Relaxed structures from a DFT study of CH2C(O)CHCC adsorbed on Si-terminated CoSi2(111)

They can include metastable forms and reference structures, such as a clean host or a free molecule. Learned potentials proposed many of the starting structures, and made any amorphous part.

A slab (C5Co36H3OSi72), relaxed in rev-vdW-DF2 with the first 54 atoms held:
117
Lattice="11.3475 0 0 -5.6737 9.8272 0 0 0 27.5" pbc="T T F"
Si 0 2.184 6
Si 3.783 2.184 6
Si 7.565 2.184 6
Si -1.891 5.46 6
Si 1.891 5.46 6
Si 5.674 5.46 6
Si -3.782 8.735 6
Si 0 8.735 6
Si 3.783 8.735 6
Co 1.891 1.092 6.772
Co 5.674 1.092 6.772
Co 9.456 1.092 6.772
Co 0 4.368 6.772
Co 3.783 4.368 6.772
Co 7.565 4.368 6.772
Co -1.891 7.643 6.772
Co 1.891 7.643 6.772
Co 5.674 7.643 6.772
Si 0 0 7.544
Si 3.783 0 7.544
Si 7.565 0 7.544
Si -1.891 3.276 7.544
Si 1.891 3.276 7.544
Si 5.674 3.276 7.544
Si -3.783 6.552 7.544
Si 0 6.552 7.544
Si 3.783 6.552 7.544
Si 1.891 1.092 9.088
Si 5.674 1.092 9.088
Si 9.456 1.092 9.088
Si 0 4.368 9.088
Si 3.783 4.368 9.088
Si 7.565 4.368 9.088
Si -1.891 7.643 9.088
Si 1.891 7.643 9.088
Si 5.674 7.643 9.088
Co 0 0 9.861
Co 3.783 0 9.861
Co 7.565 0 9.861
Co -1.891 3.276 9.861
Co 1.891 3.276 9.861
Co 5.674 3.276 9.861
Co -3.783 6.552 9.861
Co 0 6.552 9.861
Co 3.783 6.552 9.861
Si 0 2.184 10.633
Si 3.783 2.184 10.633
Si 7.565 2.184 10.633
Si -1.891 5.46 10.633
Si 1.891 5.46 10.633
Si 5.674 5.46 10.633
Si -3.782 8.735 10.633
Si 0 8.735 10.633
Si 3.783 8.735 10.633
Si -1.863 3.263 12.184
Si 1.909 3.262 12.191
Si 5.697 3.266 12.191
Si -3.746 6.528 12.197
Si 0.026 6.526 12.195
Si 3.797 6.522 12.187
Si -5.644 9.815 12.193
Si -1.869 9.819 12.186
Si 1.925 9.805 12.183
Co 3.801 2.177 12.937
Co 7.591 2.167 12.926
Co 5.695 5.449 12.943
Co -3.752 8.718 12.931
Co 0.019 8.727 12.916
Co 3.814 8.707 12.934
Co 0.016 2.179 12.956
Co -1.856 5.437 12.968
Co 1.903 5.432 12.965
Si 1.904 1.084 13.702
Si 5.685 1.079 13.686
Si 9.469 1.073 13.69
Si 3.807 4.36 13.725
Si 7.578 4.351 13.697
Si -1.87 7.627 13.708
Si 1.91 7.629 13.683
Si 5.696 7.629 13.709
Si 0.025 4.348 13.783
Si 7.545 2.141 15.213
Si 3.795 2.159 15.238
Si -3.766 8.72 15.239
Si 0.018 8.734 15.212
Si -0.044 2.158 15.258
Si -1.859 5.409 15.281
Si 1.921 5.441 15.273
Si 5.683 5.459 15.271
Si 3.807 8.731 15.254
Co 1.886 1.074 16.006
Co 5.658 1.057 16.001
Co 9.433 1.082 15.996
Co 7.584 4.346 15.994
Co 3.841 4.358 16.02
Co -1.878 7.62 16.014
Co 1.923 7.634 15.967
Co 5.694 7.644 16.013
Co 0.057 4.345 16.156
Si 1.922 3.181 16.643
Si 5.752 3.219 16.62
Si 0.036 6.649 16.62
Si -3.772 6.542 16.667
Si -1.903 9.8 16.688
Si 1.88 9.804 16.671
Si 5.669 9.823 16.679
Si 9.353 3.202 16.797
Si 3.819 6.601 16.807
O 2.908 3.923 17.908
C -0.835 3.858 18.03
C 0.244 4.431 18.375
C 2.567 5.029 18.646
C 3.633 6.036 18.709
C 1.256 5.184 19.016
H 4.61 5.622 19.004
H 3.369 6.901 19.331
H 0.977 5.988 19.7

A slab (C5Co36H3OSi72), relaxed in rev-vdW-DF2 with the first 54 atoms held:
117
Lattice="11.3475 0 0 -5.6737 9.8272 0 0 0 27.5" pbc="T T F"
Si 0 2.184 6
Si 3.783 2.184 6
Si 7.565 2.184 6
Si -1.891 5.46 6
Si 1.891 5.46 6
Si 5.674 5.46 6
Si -3.782 8.735 6
Si 0 8.735 6
Si 3.783 8.735 6
Co 1.891 1.092 6.772
Co 5.674 1.092 6.772
Co 9.456 1.092 6.772
Co 0 4.368 6.772
Co 3.783 4.368 6.772
Co 7.565 4.368 6.772
Co -1.891 7.643 6.772
Co 1.891 7.643 6.772
Co 5.674 7.643 6.772
Si 0 0 7.544
Si 3.783 0 7.544
Si 7.565 0 7.544
Si -1.891 3.276 7.544
Si 1.891 3.276 7.544
Si 5.674 3.276 7.544
Si -3.783 6.552 7.544
Si 0 6.552 7.544
Si 3.783 6.552 7.544
Si 1.891 1.092 9.088
Si 5.674 1.092 9.088
Si 9.456 1.092 9.088
Si 0 4.368 9.088
Si 3.783 4.368 9.088
Si 7.565 4.368 9.088
Si -1.891 7.643 9.088
Si 1.891 7.643 9.088
Si 5.674 7.643 9.088
Co 0 0 9.861
Co 3.783 0 9.861
Co 7.565 0 9.861
Co -1.891 3.276 9.861
Co 1.891 3.276 9.861
Co 5.674 3.276 9.861
Co -3.783 6.552 9.861
Co 0 6.552 9.861
Co 3.783 6.552 9.861
Si 0 2.184 10.633
Si 3.783 2.184 10.633
Si 7.565 2.184 10.633
Si -1.891 5.46 10.633
Si 1.891 5.46 10.633
Si 5.674 5.46 10.633
Si -3.782 8.735 10.633
Si 0 8.735 10.633
Si 3.783 8.735 10.633
Si -1.875 3.268 12.179
Si 1.926 3.26 12.186
Si 5.681 3.281 12.182
Si -3.76 6.53 12.201
Si 0.028 6.531 12.186
Si 3.814 6.533 12.205
Si -5.649 9.812 12.185
Si -1.867 9.808 12.186
Si 1.914 9.821 12.182
Co 0.027 2.183 12.913
Co 3.805 2.169 12.936
Co 7.563 2.201 12.916
Co 1.908 5.437 12.943
Co -3.768 8.72 12.947
Co 0.027 8.714 12.939
Co -1.86 5.444 12.955
Co 5.703 5.452 12.994
Co 3.807 8.722 12.958
Si 1.906 1.083 13.692
Si 5.69 1.083 13.693
Si 9.458 1.103 13.653
Si 0.023 4.345 13.735
Si 3.802 4.355 13.712
Si 7.59 4.362 13.74
Si -1.873 7.632 13.71
Si 1.917 7.623 13.698
Si 5.684 7.636 13.742
Si 0.026 2.137 15.18
Si 7.458 2.17 15.212
Si 0.009 8.699 15.245
Si 3.792 2.138 15.255
Si 1.879 5.393 15.26
Si 5.771 5.403 15.331
Si -1.83 5.468 15.252
Si -3.735 8.717 15.251
Si 3.795 8.796 15.277
Co 9.364 1.25 15.917
Co 5.675 1.032 15.991
Co 1.872 1.057 16.001
Co 3.809 4.344 16.006
Co 7.724 4.307 16.038
Co -1.853 7.625 16.024
Co 1.92 7.586 15.992
Co -0.033 4.278 16.097
Co 5.672 7.678 16.061
Si 3.801 6.525 16.63
Si 3.781 0.004 16.703
Si 1.936 3.236 16.663
Si 0.039 6.513 16.678
Si -3.771 6.591 16.654
Si 1.913 9.719 16.734
Si -0.034 0.072 16.826
Si 5.64 3.247 16.797
Si -1.254 3.017 17.448
C 10.043 1.139 17.809
C 8.687 0.782 18.038
O 8.545 3.64 17.995
C 7.569 2.909 18.639
C 6.248 3.558 18.662
C 7.721 1.565 18.794
H 6.263 4.639 18.864
H 6.879 1.028 19.237
H 5.545 3.043 19.331

A slab (C5Co36H3OSi72), relaxed in rev-vdW-DF2 with the first 54 atoms held:
117
Lattice="11.3475 0 0 -5.6737 9.8272 0 0 0 27.5" pbc="T T F"
Si 0 2.184 6
Si 3.783 2.184 6
Si 7.565 2.184 6
Si -1.891 5.46 6
Si 1.891 5.46 6
Si 5.674 5.46 6
Si -3.782 8.735 6
Si 0 8.735 6
Si 3.783 8.735 6
Co 1.891 1.092 6.772
Co 5.674 1.092 6.772
Co 9.456 1.092 6.772
Co 0 4.368 6.772
Co 3.783 4.368 6.772
Co 7.565 4.368 6.772
Co -1.891 7.643 6.772
Co 1.891 7.643 6.772
Co 5.674 7.643 6.772
Si 0 0 7.544
Si 3.783 0 7.544
Si 7.565 0 7.544
Si -1.891 3.276 7.544
Si 1.891 3.276 7.544
Si 5.674 3.276 7.544
Si -3.783 6.552 7.544
Si 0 6.552 7.544
Si 3.783 6.552 7.544
Si 1.891 1.092 9.088
Si 5.674 1.092 9.088
Si 9.456 1.092 9.088
Si 0 4.368 9.088
Si 3.783 4.368 9.088
Si 7.565 4.368 9.088
Si -1.891 7.643 9.088
Si 1.891 7.643 9.088
Si 5.674 7.643 9.088
Co 0 0 9.861
Co 3.783 0 9.861
Co 7.565 0 9.861
Co -1.891 3.276 9.861
Co 1.891 3.276 9.861
Co 5.674 3.276 9.861
Co -3.783 6.552 9.861
Co 0 6.552 9.861
Co 3.783 6.552 9.861
Si 0 2.184 10.633
Si 3.783 2.184 10.633
Si 7.565 2.184 10.633
Si -1.891 5.46 10.633
Si 1.891 5.46 10.633
Si 5.674 5.46 10.633
Si -3.782 8.735 10.633
Si 0 8.735 10.633
Si 3.783 8.735 10.633
Si -1.86 3.258 12.184
Si 1.914 3.266 12.187
Si 5.693 3.264 12.194
Si -3.747 6.527 12.198
Si 0.029 6.524 12.194
Si 3.802 6.529 12.188
Si -5.645 9.817 12.195
Si -1.87 9.815 12.186
Si 1.924 9.804 12.181
Co 3.794 2.172 12.939
Co 7.592 2.164 12.922
Co 5.696 5.448 12.943
Co -3.755 8.718 12.934
Co 0.019 8.723 12.915
Co 3.811 8.715 12.939
Co 0.025 2.181 12.955
Co -1.857 5.432 12.965
Co 1.911 5.438 12.958
Si 1.904 1.078 13.722
Si 5.682 1.079 13.684
Si 9.476 1.082 13.699
Si 7.579 4.349 13.702
Si 3.802 4.358 13.734
Si -1.872 7.625 13.705
Si 1.909 7.627 13.692
Si 5.692 7.629 13.712
Si 0.031 4.353 13.773
Si 7.557 2.136 15.204
Si -0.006 2.162 15.247
Si 3.783 2.159 15.242
Si -3.775 8.728 15.245
Si 0.016 8.725 15.211
Si -1.857 5.399 15.281
Si 1.924 5.436 15.273
Si 5.661 5.453 15.271
Si 3.803 8.733 15.258
Co 1.895 1.074 16.043
Co 5.664 1.052 15.993
Co 9.452 1.095 16.005
Co 3.828 4.348 16.029
Co 7.57 4.356 16.003
Co -1.889 7.615 16.007
Co 1.92 7.636 15.978
Co 5.687 7.633 16.019
Co 0.056 4.364 16.137
Si 5.757 3.201 16.596
Si 0.025 6.662 16.632
Si -3.775 6.548 16.667
Si -1.886 9.786 16.679
Si 1.884 9.808 16.672
Si 5.664 9.809 16.678
Si 9.318 3.222 16.82
Si 3.806 6.608 16.827
Si 1.856 3.059 16.961
C -0.71 3.763 17.902
O 3.125 3.899 17.886
C 0.583 3.952 18.187
C 2.678 4.949 18.667
C 3.636 6.059 18.733
C 1.345 4.901 18.97
H 4.64 5.745 19.057
H 3.276 6.901 19.339
H 0.869 5.621 19.635

A slab (C5Co36H3OSi72), relaxed in rev-vdW-DF2 with the first 54 atoms held:
117
Lattice="11.3475 0 0 -5.6737 9.8272 0 0 0 27.5" pbc="T T F"
Si 0 2.184 6
Si 3.783 2.184 6
Si 7.565 2.184 6
Si -1.891 5.46 6
Si 1.891 5.46 6
Si 5.674 5.46 6
Si -3.782 8.735 6
Si 0 8.735 6
Si 3.783 8.735 6
Co 1.891 1.092 6.772
Co 5.674 1.092 6.772
Co 9.456 1.092 6.772
Co 0 4.368 6.772
Co 3.783 4.368 6.772
Co 7.565 4.368 6.772
Co -1.891 7.643 6.772
Co 1.891 7.643 6.772
Co 5.674 7.643 6.772
Si 0 0 7.544
Si 3.783 0 7.544
Si 7.565 0 7.544
Si -1.891 3.276 7.544
Si 1.891 3.276 7.544
Si 5.674 3.276 7.544
Si -3.783 6.552 7.544
Si 0 6.552 7.544
Si 3.783 6.552 7.544
Si 1.891 1.092 9.088
Si 5.674 1.092 9.088
Si 9.456 1.092 9.088
Si 0 4.368 9.088
Si 3.783 4.368 9.088
Si 7.565 4.368 9.088
Si -1.891 7.643 9.088
Si 1.891 7.643 9.088
Si 5.674 7.643 9.088
Co 0 0 9.861
Co 3.783 0 9.861
Co 7.565 0 9.861
Co -1.891 3.276 9.861
Co 1.891 3.276 9.861
Co 5.674 3.276 9.861
Co -3.783 6.552 9.861
Co 0 6.552 9.861
Co 3.783 6.552 9.861
Si 0 2.184 10.633
Si 3.783 2.184 10.633
Si 7.565 2.184 10.633
Si -1.891 5.46 10.633
Si 1.891 5.46 10.633
Si 5.674 5.46 10.633
Si -3.782 8.735 10.633
Si 0 8.735 10.633
Si 3.783 8.735 10.633
Si -1.861 3.28 12.191
Si 1.878 3.274 12.189
Si 5.687 3.271 12.178
Si -3.753 6.544 12.19
Si 0.029 6.543 12.182
Si 3.796 6.545 12.185
Si -1.863 9.791 12.183
Si 1.917 9.806 12.185
Si 5.7 9.778 12.202
Co -0.001 2.142 12.93
Co 3.767 2.168 12.893
Co 7.593 2.184 12.924
Co 5.696 5.454 12.925
Co -1.86 5.477 12.951
Co 1.901 5.463 12.962
Co -3.731 8.704 12.975
Co 0.031 8.705 12.971
Co 3.791 8.714 12.975
Si 5.674 1.111 13.606
Si 1.889 1.07 13.706
Si 9.447 1.069 13.735
Si 0.012 4.343 13.7
Si 3.796 4.363 13.659
Si 7.598 4.386 13.7
Si 5.69 7.631 13.725
Si -1.842 7.634 13.805
Si 1.915 7.624 13.794
Si -0.051 2.119 15.242
Si 3.72 2.182 15.178
Si 7.555 2.251 15.209
Si 5.699 5.444 15.223
Si 0.057 8.805 15.231
Si -1.838 5.495 15.283
Si 1.899 5.451 15.274
Si -3.697 8.69 15.299
Si 3.784 8.694 15.307
Co 5.616 1.171 15.862
Co 3.771 4.331 15.932
Co 1.846 1.056 16.017
Co -0.035 4.27 15.99
Co 7.605 4.415 16.014
Co 5.717 7.63 16.021
Co 9.378 1.046 16.069
Co 1.953 7.608 16.178
Co -1.713 7.71 16.201
Si 1.898 3.218 16.628
Si 5.682 3.297 16.622
Si 3.773 0.122 16.686
Si 9.425 3.226 16.677
Si -3.716 6.599 16.696
Si 5.635 9.812 16.695
Si 7.394 0.24 16.784
Si 3.965 6.405 16.809
C 0.089 7.747 17.11
Si 0.335 5.934 17.277
C 1.13 8.556 17.753
C 2.252 7.935 18.365
H 3.113 8.577 18.587
O 1.385 5.712 18.673
C 2.408 6.569 18.748
C 3.753 6.073 18.852
H 3.87 5.019 19.111
H 4.473 6.743 19.328
